Relaxed structures from a DFT study of these cases:
- an O vacancy near the interface of amorphous HfO2 on amorphous InGaZn4O7
- an O vacancy with added F near the interface of amorphous HfO2 on amorphous InGaZn4O7

They can include metastable forms and reference structures, such as a clean host or a free molecule. Learned potentials proposed many of the starting structures, and made any amorphous part.

A periodic cell (FGa11Hf40In11O157Zn44, charge -1), relaxed in r2SCAN:
264
Lattice="11 0 0 0 11 0 0 0 26.5684" pbc="T T T"
O 4.392 8.605 0.129
O 10.949 7.1 0.562
O 2.957 6.459 0.662
In 1.444 2.504 0.852
O 6.769 8.959 0.93
O 9.72 9.475 0.892
Zn 7.351 7.107 1.133
Zn 0.153 10.769 1.073
O 6.186 5.545 1.297
Zn 5.9 1.791 1.443
O 1.882 9.956 1.431
O 1.284 4.47 1.473
Zn 2.881 8.353 1.466
O 5.179 10.976 1.512
In 7.992 10.499 1.6
O 10.84 1.555 2.041
Zn 4.441 5.996 1.974
Zn 3.335 0.049 2.15
Zn 10.17 7.897 2.199
O 7.791 1.43 2.331
O 2.626 1.842 2.458
Zn 5.539 9.147 2.545
O 5.392 3.26 2.558
O 8.903 4.103 2.706
Zn 6.933 4.374 2.684
Ga 9.288 2.337 2.837
O 8.436 7.226 2.803
O 4.253 7.781 2.866
Zn 1.475 5.178 3.214
O 3.458 5.412 3.607
O 7.076 9.941 3.585
Zn 0.979 1.84 3.713
In 3.728 3.202 3.723
O 0.11 6.486 3.679
O 10.281 9.162 3.927
O 4.042 10.523 3.982
In 9.049 5.668 4.17
Zn 5.824 0.244 4.402
O 1.712 3.528 4.404
O 2.203 8.344 4.534
Zn 8.229 8.666 4.456
O 9.971 1.861 4.56
O 7.047 4.938 4.585
Ga 3.631 7.032 4.613
Zn 10.178 10.929 4.746
Ga 0.426 7.94 4.784
O 1.34 0.312 5.044
O 4.998 2.056 5.009
Ga 2.777 10.009 5.155
Zn 6.32 3.401 5.417
O 8.312 7.186 5.686
O 5.071 7.428 5.688
Zn 1.064 4.674 5.905
O 10.053 4.894 5.917
Zn 6.529 6.17 6.103
O 8.952 10.401 6.148
O 2.407 6.087 6.244
Zn 9.597 2.97 6.279
O 6.089 10.859 6.362
Ga 1.335 1.351 6.605
O 7.608 2.473 6.642
O 0.135 7.912 6.592
Zn 5.394 9.03 6.735
Zn 4.788 1.309 6.795
O 0.625 2.983 6.933
O 5.376 4.547 6.862
O 3.262 9.483 6.886
Ga 7.799 0.581 6.995
In 9.496 6.557 7.346
O 2.975 1.165 7.402
Zn 10.238 9.549 7.355
Zn 3.731 5.285 7.477
Zn 2.031 7.631 7.578
O 0.583 0.02 7.703
F 9.56 1.565 7.867
O 7.664 5.521 7.98
O 6.347 8.31 8.325
In 6.623 3.642 8.375
O 5.258 2.053 8.543
Ga 2.535 10.454 8.454
Zn 0.74 3.933 8.708
O 9.424 8.396 8.745
O 7.531 0.194 8.763
O 10.739 5.592 8.755
O 3.572 6.858 8.829
O 2.686 4.161 8.883
O 1.601 8.913 9.014
Zn 3.307 2.322 9.186
Ga 0.152 0.997 9.279
Zn 4.614 8.391 9.41
Zn 5.701 0.512 9.628
In 6.723 6.459 9.584
O 4.156 10.261 9.576
O 1.991 0.771 9.826
In 7.698 9.328 9.79
O 10.895 2.675 9.875
O 5.384 4.889 10.056
In 10.954 8.972 10.312
O 10.058 10.924 10.277
Zn 8.242 1.318 10.381
O 7.4 3.106 10.388
In 3.342 5.5 10.451
Ga 10.281 5.918 10.481
O 6.055 8.016 10.833
O 8.421 6.13 10.873
O 4.053 2.107 11.041
O 6.898 10.988 11.132
O 0.469 7.134 11.163
Zn 5.587 3.325 11.335
O 8.946 8.893 11.489
In 3.278 10.996 11.491
Zn 8.416 4.259 11.619
Zn 10.805 2.638 11.78
O 10.399 4.566 11.753
O 1.543 9.813 11.956
O 2.288 4.615 12.079
O 3.708 6.906 12.088
Zn 2.059 7.967 12.149
Zn 9.41 10.661 12.199
O 9.098 1.622 12.271
Zn 2.738 2.683 12.392
Zn 8.303 7.395 12.524
Ga 5.169 7.968 12.527
O 4.668 9.742 12.574
Zn 6.341 10.791 12.949
O 1.024 1.838 13.016
O 5.144 4.014 13.149
Zn 0.568 5.486 13.053
O 6.532 7.051 13.405
O 3.719 0.953 13.456
O 8.178 4.12 13.559
Zn 3.488 5.134 13.607
Zn 1.026 10.888 13.7
O 6.544 1.627 13.788
Ga 8.275 2.284 13.836
O 1.394 7.151 13.782
O 9.533 6.698 13.885
O 10.182 10.003 13.861
Zn 6.475 5.101 13.954
Zn 10.745 8.155 14.303
O 7.124 9.604 14.299
O 2.955 3.228 14.401
O 10.94 4.304 14.647
Zn 4.06 10.28 14.586
Hf 4.804 2.246 14.669
O 4.499 8.239 14.751
O 2.164 9.763 14.907
Hf 1.138 2.723 14.997
O 9.297 1.542 15.174
Hf 9.273 5.279 15.328
O 3.108 5.78 15.431
Hf 2.568 7.738 15.421
Hf 8.722 10.344 15.357
Hf 6.486 7.859 15.517
O 0.955 0.899 15.644
O 7.247 5.907 15.598
O 4.761 0.706 16.025
O 5.109 3.783 16.033
O 8.45 8.363 16.108
O 8.201 3.782 16.24
O 0.627 7.968 16.152
O 7.529 0.474 16.55
O 10.225 10.021 16.616
O 1.853 3.332 16.828
Hf 1.289 10.292 16.872
O 5.362 6.561 17.022
O 5.867 9.102 17.022
Hf 3.402 4.654 17.108
O 9.805 6.04 17.119
Hf 8.734 2.078 17.212
O 2.879 8.773 17.209
Hf 6.598 4.719 17.368
Hf 10.068 8.049 17.444
Hf 5.836 0.072 17.666
O 1.943 0.693 18.106
O 10.256 3.523 18.061
Hf 4.458 7.926 18.194
O 10.143 1.039 18.303
O 7.238 2.849 18.324
O 2.97 6.221 18.331
Hf 0.909 2.305 18.52
O 4.885 4.259 18.503
O 0.3 9.394 18.647
O 7.678 5.808 18.744
O 8.734 8.656 18.919
O 7.479 0.266 19.018
O 4.715 9.878 18.973
O 5.081 1.484 19.215
Hf 9.562 5.108 19.183
O 2.304 3.784 19.255
O 0.286 6.836 19.336
Hf 9.352 10.597 19.567
O 5.623 7.414 19.835
Hf 4.181 3.22 20.089
Hf 1.838 5.66 20.097
Hf 7.199 1.974 20.31
Hf 7.651 7.677 20.3
O 8.643 3.625 20.371
Hf 1.052 8.753 20.369
O 0.619 1.981 20.523
O 2.741 7.561 20.633
O 2.383 10.293 20.578
Hf 4.344 10.957 20.567
O 10.934 4.662 20.741
O 8.973 1.109 20.848
O 8.972 6.392 20.942
O 5.892 3.399 21.113
O 10.868 10.327 21.059
O 3.324 1.655 21.196
O 3.581 5.001 21.2
O 8.343 9.501 21.292
O 6.153 0.508 21.436
Hf 9.999 2.729 21.571
Hf 4.682 7.356 21.673
Hf 1.572 0.701 21.85
O 4.702 9.427 21.898
O 10.951 7.97 22.066
O 6.701 7.97 22.167
O 1.401 5.921 22.321
Hf 10.214 5.883 22.474
O 5.747 5.864 22.642
O 7.861 2.526 22.671
Hf 6.588 10.026 22.719
O 10.829 1.139 22.95
Hf 9.883 9.852 22.858
O 1.737 3.238 22.959
Hf 6.54 4.05 22.977
O 1.619 9.713 23.03
Hf 2.957 4.664 23.146
O 10.303 3.928 23.205
O 8.277 5.473 23.448
O 3.568 7.27 23.371
Hf 1.539 7.698 23.463
O 4.623 3.463 23.634
O 8.28 10.874 23.56
O 2.341 0.979 23.804
O 8.839 8.248 23.786
Hf 7.106 7.063 24.102
O 5.729 0.581 24.237
Hf 0.542 2.45 24.489
O 10.96 6.709 24.484
O 6.065 8.879 24.511
Hf 7.756 1.49 24.663
O 10.764 9.67 24.758
Hf 4.057 1.869 24.862
Zn 9.141 4.125 24.899
O 2.461 5.654 24.863
O 7.183 3.563 24.976
Hf 1.833 10.413 25.036
O 9.544 2.083 25.108
O 5.593 6.097 25.248
O 2.135 8.386 25.291
Hf 3.907 7.144 25.482
O 2.396 2.895 25.597
O 10.987 4.092 25.742
Hf 9.848 8.085 25.655
O 3.667 0.01 25.765
O 8.182 6.996 25.92
O 0.804 0.872 26.065
Hf 5.566 10.169 26.074
O 7.304 0.367 26.32
Zn 5.91 4.386 26.27
O 5.117 2.584 26.375
Hf 1.093 5.634 26.406

A periodic cell (FGa11Hf40In11O157Zn44, net moment 1 μB), relaxed in r2SCAN:
264
Lattice="11 0 0 0 11 0 0 0 26.5684" pbc="T T T"
O 4.399 8.609 0.112
O 10.946 7.102 0.57
O 2.956 6.47 0.665
In 1.403 2.525 0.856
O 9.711 9.471 0.906
O 6.746 8.964 0.955
Zn 0.121 10.787 1.063
Zn 7.353 7.124 1.153
O 6.176 5.568 1.31
O 1.896 9.989 1.266
O 5.178 0 1.49
Zn 5.928 1.79 1.452
O 1.276 4.489 1.478
Zn 2.882 8.374 1.457
In 7.99 10.484 1.631
O 10.812 1.559 2.036
Zn 4.428 6.015 1.989
Zn 3.323 0.069 2.104
Zn 10.159 7.895 2.215
O 7.771 1.432 2.33
O 2.6 1.846 2.448
O 5.353 3.277 2.5
Zn 5.522 9.154 2.575
O 8.874 4.109 2.709
Zn 6.906 4.381 2.697
Ga 9.265 2.347 2.843
O 8.424 7.238 2.811
O 4.221 7.798 2.863
Zn 1.46 5.194 3.222
O 3.452 5.415 3.609
O 7.06 9.95 3.598
Zn 0.958 1.852 3.713
In 3.704 3.208 3.711
O 0.095 6.5 3.678
O 10.276 9.177 3.93
O 4.022 10.536 3.943
In 9.027 5.686 4.174
Zn 5.802 0.258 4.401
O 1.694 3.539 4.396
O 2.187 8.36 4.521
Zn 8.23 8.72 4.526
O 9.954 1.869 4.557
O 7.016 4.952 4.579
Ga 3.603 7.033 4.633
Ga 0.415 7.95 4.789
Zn 10.182 10.94 4.757
O 1.331 0.326 5.038
O 4.987 2.076 4.985
Ga 2.771 10.023 5.141
Zn 6.303 3.419 5.437
O 8.296 7.192 5.694
O 5.062 7.447 5.676
Zn 1.051 4.684 5.904
O 10.04 4.905 5.91
Zn 6.511 6.187 6.111
O 8.926 10.379 6.127
O 2.404 6.102 6.228
Zn 9.583 2.985 6.275
O 6.076 10.877 6.354
Ga 1.326 1.364 6.605
O 7.591 2.486 6.638
O 0.126 7.915 6.595
Zn 5.381 9.044 6.736
Zn 4.78 1.328 6.786
O 0.616 2.996 6.928
O 5.364 4.564 6.865
O 3.26 9.5 6.869
Ga 7.797 0.592 6.988
O 2.969 1.178 7.393
In 9.485 6.562 7.352
Zn 10.229 9.557 7.355
Zn 3.715 5.29 7.482
Zn 2.018 7.636 7.582
O 0.579 0.024 7.697
F 9.55 1.542 7.799
O 7.653 5.527 7.98
O 6.339 8.316 8.319
In 6.613 3.652 8.382
Ga 2.536 10.462 8.444
O 5.249 2.062 8.536
Zn 0.723 3.928 8.712
O 9.416 8.4 8.74
O 7.528 0.203 8.755
O 10.733 5.594 8.753
O 3.557 6.863 8.826
O 2.669 4.167 8.883
O 1.599 8.925 9.009
Zn 3.304 2.331 9.184
Ga 0.158 0.988 9.283
Zn 4.608 8.393 9.404
Zn 5.699 0.519 9.618
In 6.719 6.463 9.588
O 4.154 10.267 9.566
O 1.99 0.78 9.821
In 7.692 9.335 9.785
O 10.854 2.664 9.86
O 5.376 4.893 10.053
In 10.949 8.969 10.306
O 10.054 10.917 10.268
Zn 8.239 1.325 10.378
O 7.395 3.111 10.39
In 3.333 5.504 10.45
Ga 10.28 5.919 10.481
O 6.049 8.021 10.828
O 8.42 6.13 10.874
O 4.051 2.108 11.038
O 6.894 10.991 11.123
O 0.473 7.135 11.156
Zn 5.584 3.328 11.333
In 3.281 0 11.484
O 8.941 8.893 11.485
Zn 8.418 4.26 11.619
Zn 10.811 2.636 11.773
O 10.404 4.564 11.75
O 1.545 9.821 11.956
O 2.29 4.612 12.082
O 3.704 6.905 12.089
Zn 2.057 7.974 12.142
Zn 9.41 10.66 12.191
O 9.102 1.621 12.263
Zn 2.745 2.682 12.401
Zn 8.298 7.396 12.52
Ga 5.166 7.97 12.519
O 4.663 9.744 12.574
Zn 6.341 10.789 12.94
O 1.024 1.848 13.026
Zn 0.578 5.482 13.048
O 5.148 4.012 13.149
O 6.525 7.05 13.402
O 3.721 0.962 13.454
O 8.185 4.122 13.564
Zn 3.498 5.143 13.598
Zn 1.025 10.898 13.695
O 6.549 1.622 13.784
Ga 8.277 2.284 13.823
O 1.389 7.155 13.776
O 9.526 6.704 13.885
O 10.182 10.011 13.858
Zn 6.48 5.1 13.954
Zn 10.741 8.161 14.285
O 7.118 9.602 14.297
O 2.967 3.237 14.418
Zn 4.059 10.284 14.58
Hf 4.814 2.245 14.666
O 10.951 4.313 14.654
O 4.494 8.245 14.755
O 2.161 9.779 14.911
Hf 1.149 2.734 15.006
O 9.291 1.543 15.17
Hf 9.279 5.284 15.325
Hf 8.717 10.349 15.348
O 3.116 5.791 15.423
Hf 2.562 7.746 15.41
Hf 6.482 7.859 15.506
O 7.249 5.91 15.6
O 0.947 0.916 15.666
O 4.764 0.705 16.024
O 5.134 3.787 16.03
O 0.618 7.982 16.143
O 8.443 8.368 16.106
O 8.214 3.792 16.252
O 7.529 0.474 16.554
O 10.213 10.035 16.618
O 1.868 3.339 16.847
Hf 1.28 10.293 16.869
O 5.359 6.544 17.027
O 5.862 9.092 17.02
Hf 3.422 4.658 17.086
O 9.805 6.042 17.126
Hf 8.747 2.075 17.198
O 2.869 8.759 17.212
Hf 6.605 4.719 17.366
Hf 10.053 8.055 17.424
Hf 5.835 0.059 17.658
O 1.943 0.678 18.121
O 10.267 3.522 18.068
Hf 4.453 7.919 18.187
O 10.138 1.041 18.321
O 7.244 2.835 18.316
O 2.971 6.199 18.336
Hf 0.918 2.296 18.527
O 4.89 4.244 18.503
O 0.289 9.387 18.644
O 7.688 5.815 18.771
O 8.742 8.637 18.93
O 7.478 0.238 19.019
O 4.712 9.868 18.973
O 5.089 1.474 19.222
Hf 9.578 5.095 19.189
O 2.304 3.756 19.297
O 0.298 6.823 19.362
Hf 9.353 10.584 19.57
O 5.624 7.398 19.828
Hf 4.184 3.205 20.084
Hf 1.855 5.647 20.094
Hf 7.201 1.956 20.274
Hf 7.656 7.627 20.278
O 8.641 3.607 20.375
Hf 1.052 8.732 20.352
O 0.62 1.963 20.538
O 2.751 7.554 20.634
O 2.391 10.267 20.598
Hf 4.352 10.941 20.572
O 10.94 4.646 20.75
O 8.961 1.093 20.861
O 8.97 6.36 20.983
O 5.904 3.372 21.118
O 10.876 10.312 21.064
O 3.331 1.635 21.21
O 3.615 5.016 21.196
O 8.351 9.485 21.303
O 6.166 0.496 21.438
Hf 9.998 2.711 21.573
Hf 4.692 7.337 21.659
Hf 1.575 0.678 21.85
O 4.723 9.405 21.898
O 10.971 7.958 22.066
O 6.716 7.937 22.152
O 1.415 5.912 22.324
Hf 10.249 5.869 22.48
O 5.774 5.845 22.647
O 7.9 2.527 22.725
Hf 6.633 9.989 22.675
Hf 9.914 9.816 22.863
O 10.844 1.143 22.968
O 1.798 3.249 23.004
Hf 6.538 4.022 22.959
Hf 3.001 4.696 23.148
O 1.597 9.719 23.068
O 10.345 3.914 23.204
O 3.58 7.237 23.368
O 8.287 5.403 23.528
Hf 1.556 7.698 23.461
O 4.644 3.457 23.637
O 8.304 10.839 23.573
O 2.355 0.966 23.819
O 8.87 8.195 23.766
Hf 7.117 7.057 24.099
O 5.749 0.609 24.249
Hf 0.581 2.453 24.485
O 10.986 6.699 24.494
O 6.105 8.883 24.496
Hf 7.759 1.435 24.663
Hf 4.04 1.843 24.806
O 10.755 9.665 24.788
Zn 9.15 4.085 24.868
O 2.486 5.633 24.881
O 7.149 3.509 25.019
O 9.536 2.134 25.123
Hf 1.834 10.401 25.091
O 5.604 6.095 25.246
O 2.143 8.369 25.291
Hf 3.91 7.136 25.488
O 2.458 2.86 25.644
O 0.028 4.075 25.742
Hf 9.852 8.073 25.666
O 3.693 0.018 25.756
O 8.165 7.019 25.931
O 0.779 0.893 26.048
Hf 5.585 10.159 26.071
O 7.335 0.335 26.326
Zn 5.933 4.439 26.288
O 5.217 2.614 26.354
Hf 1.102 5.647 26.41

A periodic cell (FGa11Hf40In11O157Zn44, charge -1), relaxed in r2SCAN:
264
Lattice="11 0 0 0 11 0 0 0 26.5684" pbc="T T T"
O 4.39 8.598 0.132
O 10.947 7.095 0.554
O 2.954 6.451 0.659
In 1.414 2.502 0.856
O 6.762 8.951 0.931
O 9.703 9.468 0.88
Zn 7.343 7.096 1.128
Zn 0.127 10.768 1.069
O 6.174 5.532 1.303
Zn 5.909 1.781 1.445
O 1.875 9.949 1.35
O 1.278 4.468 1.47
Zn 2.873 8.343 1.466
O 5.174 10.969 1.517
In 7.982 10.487 1.613
O 10.826 1.541 2.042
Zn 4.432 5.995 1.977
Zn 3.315 0.041 2.109
Zn 10.156 7.893 2.188
O 7.792 1.418 2.341
O 2.596 1.823 2.457
Zn 5.526 9.122 2.538
O 5.406 3.228 2.594
O 8.903 4.096 2.701
Zn 6.934 4.366 2.686
O 8.421 7.228 2.787
Ga 9.283 2.33 2.855
O 4.231 7.769 2.877
Zn 1.45 5.172 3.213
O 3.441 5.392 3.592
O 0.102 6.5 3.649
O 7.038 9.94 3.594
Zn 0.964 1.823 3.737
In 3.699 3.193 3.699
O 10.281 9.175 3.892
O 3.982 10.511 3.949
In 9.036 5.684 4.151
Zn 5.75 0.234 4.368
O 1.696 3.524 4.4
Zn 8.222 8.704 4.495
O 9.995 1.859 4.568
O 7.054 4.901 4.598
Ga 3.604 6.99 4.634
O 2.192 8.325 4.552
Zn 10.162 10.928 4.741
Ga 0.403 7.948 4.763
O 4.926 2.024 5.003
O 1.304 0.279 5.104
Ga 2.754 9.999 5.154
Zn 6.295 3.344 5.365
O 8.309 7.187 5.664
O 5.061 7.341 5.703
Zn 1.06 4.675 5.903
O 10.059 4.939 5.883
Zn 6.546 6.117 6.125
O 8.906 10.303 6.088
O 2.438 6.06 6.243
Zn 9.536 3.042 6.298
O 7.623 2.256 6.404
O 5.964 10.787 6.35
O 0.123 7.929 6.573
Ga 1.236 1.348 6.65
Zn 5.359 8.942 6.729
Zn 4.73 1.335 6.788
Ga 7.664 0.429 6.855
O 0.559 3.005 6.922
O 5.427 4.444 6.9
O 3.292 9.453 6.87
In 9.492 6.566 7.331
O 2.903 1.111 7.413
Zn 10.252 9.573 7.383
Zn 3.779 5.249 7.486
Zn 2.009 7.633 7.549
O 0.114 0.333 7.714
O 7.625 5.595 7.932
F 8.996 3.161 8.303
In 6.867 3.545 8.301
O 6.364 8.329 8.329
O 5.312 2.045 8.511
Ga 2.709 10.43 8.46
O 7.701 0.254 8.689
Zn 0.675 3.928 8.689
O 10.784 5.647 8.739
O 3.506 6.903 8.827
O 9.433 8.405 8.752
O 1.467 9.081 8.829
O 2.671 4.162 8.865
Zn 3.364 2.368 9.194
Zn 4.663 8.341 9.428
Ga 0.314 0.945 9.458
Zn 5.788 0.525 9.575
In 6.717 6.421 9.595
O 4.253 10.232 9.579
O 2.114 0.703 9.823
In 7.726 9.334 9.769
O 0.071 2.639 9.956
O 5.322 4.948 10.114
In 10.96 8.966 10.312
Zn 8.282 1.376 10.381
In 3.291 5.523 10.446
O 10.113 10.93 10.366
O 7.338 3.12 10.459
Ga 10.299 5.927 10.465
O 6.09 8.005 10.84
O 8.44 6.134 10.857
O 4.051 2.119 11.048
O 0.53 7.136 11.114
O 6.946 10.99 11.072
Zn 5.56 3.374 11.331
O 8.96 8.889 11.491
In 3.355 10.995 11.514
Zn 8.408 4.276 11.625
O 10.397 4.585 11.749
Zn 10.79 2.668 11.841
O 1.594 9.817 11.938
O 2.281 4.625 12.096
O 3.713 6.92 12.094
Zn 2.072 7.977 12.176
Zn 9.422 10.656 12.227
O 9.1 1.628 12.282
Zn 2.729 2.689 12.393
Zn 8.31 7.394 12.519
Ga 5.189 7.959 12.527
O 4.731 9.746 12.578
Zn 6.398 10.791 12.917
O 1.034 1.828 13.03
Zn 0.573 5.482 13.066
O 5.144 4.012 13.176
O 6.549 7.045 13.411
O 3.731 0.943 13.463
O 8.186 4.125 13.57
Zn 3.496 5.132 13.614
Zn 1.057 10.882 13.695
O 6.552 1.614 13.784
Ga 8.274 2.289 13.847
O 1.392 7.15 13.789
O 9.543 6.692 13.882
O 10.21 10.002 13.873
Zn 6.48 5.1 13.965
Zn 10.744 8.15 14.322
O 7.16 9.603 14.285
O 2.959 3.217 14.405
O 10.944 4.294 14.645
Zn 4.091 10.277 14.601
Hf 4.814 2.248 14.668
O 4.515 8.239 14.75
O 2.184 9.761 14.905
Hf 1.144 2.715 15.009
O 9.307 1.543 15.178
Hf 9.278 5.275 15.33
O 3.115 5.778 15.435
Hf 2.582 7.737 15.422
Hf 8.741 10.345 15.365
Hf 6.504 7.859 15.52
O 7.257 5.907 15.607
O 0.965 0.892 15.656
O 4.776 0.704 16.027
O 5.116 3.777 16.042
O 8.465 8.36 16.11
O 8.207 3.778 16.244
O 0.642 7.967 16.16
O 7.541 0.47 16.556
O 10.238 10.015 16.627
O 1.861 3.329 16.834
Hf 1.302 10.286 16.878
O 5.372 6.56 17.022
O 5.88 9.101 17.021
Hf 3.409 4.652 17.115
O 9.814 6.035 17.119
Hf 8.742 2.077 17.221
O 2.894 8.771 17.207
Hf 6.606 4.715 17.375
Hf 10.084 8.041 17.455
Hf 5.847 0.071 17.671
O 1.954 0.687 18.115
O 10.264 3.518 18.063
Hf 4.47 7.922 18.195
O 10.152 1.034 18.31
O 7.245 2.847 18.33
O 2.978 6.22 18.335
Hf 0.917 2.298 18.527
O 4.892 4.26 18.51
O 7.687 5.806 18.747
O 0.317 9.387 18.653
O 8.745 8.652 18.923
O 7.487 0.265 19.023
O 4.724 9.876 18.974
O 5.087 1.482 19.218
Hf 9.571 5.104 19.187
O 2.311 3.782 19.259
O 0.285 6.827 19.33
Hf 9.358 10.594 19.573
O 5.63 7.41 19.837
Hf 4.186 3.215 20.093
Hf 1.84 5.656 20.101
Hf 7.206 1.972 20.32
Hf 7.658 7.674 20.304
O 8.651 3.621 20.375
Hf 1.06 8.753 20.377
O 0.628 1.975 20.528
O 2.744 7.557 20.639
O 2.389 10.29 20.588
Hf 4.349 10.954 20.57
O 10.942 4.656 20.742
O 8.979 1.105 20.854
O 8.977 6.387 20.947
O 5.896 3.397 21.118
O 10.874 10.324 21.065
O 3.332 1.65 21.204
O 3.584 4.997 21.203
O 8.348 9.498 21.295
O 6.158 0.503 21.44
Hf 10.009 2.726 21.573
Hf 4.686 7.349 21.675
Hf 1.579 0.697 21.863
O 4.706 9.421 21.898
O 10.957 7.966 22.066
O 6.705 7.965 22.168
O 1.404 5.915 22.321
Hf 10.216 5.88 22.482
O 5.75 5.859 22.644
O 7.858 2.519 22.672
Hf 6.59 10.021 22.724
Hf 9.887 9.847 22.862
O 10.83 1.135 22.951
O 1.739 3.225 22.959
Hf 6.541 4.043 22.984
O 1.623 9.71 23.042
Hf 2.956 4.654 23.147
O 10.305 3.924 23.206
O 3.573 7.268 23.373
O 8.278 5.463 23.453
Hf 1.544 7.694 23.464
O 4.623 3.458 23.641
O 8.282 10.866 23.566
O 2.337 0.971 23.821
O 8.841 8.239 23.783
Hf 7.106 7.057 24.102
O 5.729 0.575 24.242
Hf 0.542 2.441 24.493
O 10.96 6.701 24.48
O 6.066 8.873 24.513
Hf 7.754 1.482 24.668
O 10.764 9.664 24.762
Hf 4.052 1.867 24.873
Zn 9.14 4.117 24.902
O 2.463 5.646 24.861
O 7.18 3.554 24.981
O 9.542 2.078 25.108
Hf 1.833 10.402 25.062
O 5.595 6.09 25.251
O 2.133 8.372 25.294
Hf 3.908 7.137 25.483
O 2.392 2.889 25.607
O 10.986 4.085 25.743
Hf 9.845 8.079 25.655
O 3.671 0.009 25.774
O 8.178 6.99 25.919
O 0.791 0.871 26.064
Hf 5.567 10.164 26.077
O 7.3 0.365 26.329
Zn 5.907 4.379 26.271
O 5.112 2.581 26.389
Hf 1.093 5.63 26.402
